Relaxed structures from a DFT study of the aqueous cleavage of the Ge-H bond of Ge(GeH3)(OH)2-H (a cluster model of germanium) by OH⁻; 3 further explicit waters

They can include metastable forms and fragments. Learned potentials proposed many of the starting structures.

The reactants' complex (2 Ge, 13 H and 6 O atoms, charge -1, singlet), relaxed in B3LYP-D4 in a continuum of water:
21
pbc="F F F"
O -1.355 -0.57 -0.143
Ge -0.236 -0.603 1.212
O 0.86 0.882 1.121
Ge 1.227 -2.56 1.129
H -0.959 -0.365 2.562
O -2.797 1.562 -0.42
O 2.258 0.498 -1.276
O -0.771 3.097 0.758
O -0.039 -0.47 -2.368
H -0.136 2.356 0.906
H 1.432 0.809 0.321
H 2.278 -2.525 2.259
H 1.974 -2.606 -0.221
H 0.417 -3.867 1.271
H -2.257 0.704 -0.285
H 1.454 0.134 -1.734
H 2.841 -0.266 -1.157
H -3.586 1.456 0.131
H -1.545 2.645 0.351
H -0.469 0.204 -2.914
H -0.59 -0.514 -1.505

The products' complex (2 Ge, 13 H and 6 O atoms, charge -1, singlet), relaxed in B3LYP-D4 in a continuum of water:
21
pbc="F F F"
O 1.386 0.559 0.481
Ge -0.337 0.334 0.563
O -1.034 1.932 -0.012
Ge -1.325 -0.331 2.691
H -4.178 1.23 0.339
O -0.881 -0.887 -0.681
O 2.685 -1.642 -0.115
O 1.293 -1.201 -2.51
O 2.036 1.439 -1.91
H -3.935 0.728 -0.18
H -2.004 1.913 -0.011
H -1.124 0.793 3.725
H -2.831 -0.599 2.521
H -0.635 -1.612 3.198
H -0.192 -1 -1.375
H 2.358 -2.354 0.454
H 2.181 -0.814 0.182
H 1.522 -0.244 -2.501
H 1.821 -1.546 -1.754
H 1.787 1.163 -0.967
H 1.406 2.138 -2.139

An intermediate (2 Ge, 13 H and 6 O atoms, charge -1, singlet), relaxed in B3LYP-D4 in a continuum of water:
21
pbc="F F F"
O -0.35 1.966 -1.003
Ge -0.118 1.15 0.788
O -1.72 0.251 0.494
Ge 2.005 0.165 0.087
H -0.299 2.504 1.514
O 0.067 0.163 2.53
O -0.201 -2.455 2.004
O 0.043 0.319 -3.043
O -1.325 -1.613 -1.521
H -1.205 2.417 -1.072
H -1.917 -0.281 1.281
H 1.812 -1.318 -0.296
H 3.044 0.215 1.228
H 2.611 0.888 -1.135
H -0.593 0.468 3.171
H -0.341 -2.471 1.045
H -0.107 -1.483 2.22
H 1.002 0.191 -3.082
H -0.097 0.971 -2.289
H -1.508 -0.988 -0.78
H -0.805 -1.058 -2.142

An intermediate (2 Ge, 13 H and 6 O atoms, charge -1, singlet), relaxed in B3LYP-D4 in a continuum of water:
21
pbc="F F F"
O -1.281 0.969 1.099
Ge -0.326 -0.538 1.382
O -0.951 -1.804 0.268
Ge -0.448 -1.191 3.718
H -0.755 -1.095 -2.1
O 1.387 -0.196 0.916
O 1.037 2.405 -2.201
O 1.525 -0.26 -1.848
O -1.514 1.294 -1.619
H 1.508 -0.223 -0.065
H -0.878 -1.521 -0.704
H 0.153 -0.065 4.574
H -1.921 -1.416 4.091
H 0.354 -2.488 3.905
H 2.147 -0.833 -2.32
H 1.35 1.473 -2.108
H 1.379 2.861 -1.417
H 0.596 -0.659 -2.004
H -1.392 1.138 0.126
H -0.701 1.798 -1.845
H -1.27 0.349 -1.847
